Relaxed structures: Ni3Sn2 with Zn on 1 of 12 Ni sites and Sb on 2 of 8 Sn sites

The cell and atoms relaxed within their starting symmetry. The learned potential PET-MAD chose the sites of any additives.

The crystal (Ni11Sb2Sn6Zn), relaxed in r2SCAN:
20
Lattice="5.1737 -0.0106 -0.029 -0.0145 7.1564 -0.0477 -0.0455 -0.0546 8.1826" pbc="T T T"
Sn 1.235 6.771 0.646
Ni 0.037 1.918 0.993
Ni 2.581 1.889 0.981
Sb 3.93 4.197 1.007
Ni 1.356 4.278 1.099
Sn 3.921 0.806 2.939
Ni 1.31 0.541 3.039
Ni 5.119 5.386 3.01
Zn 2.5 5.522 2.985
Sn 1.235 3.032 3.293
Sn 3.885 3.956 4.873
Ni 3.751 6.453 4.987
Ni 5.134 1.632 5.121
Ni 2.568 1.675 5.098
Sn 1.166 6.496 5.279
Ni 3.86 2.803 7.071
Sb 1.272 2.866 7.053
Ni 2.54 5.183 7.103
Ni 5.098 5.164 7.104
Sn 3.814 0.333 7.349
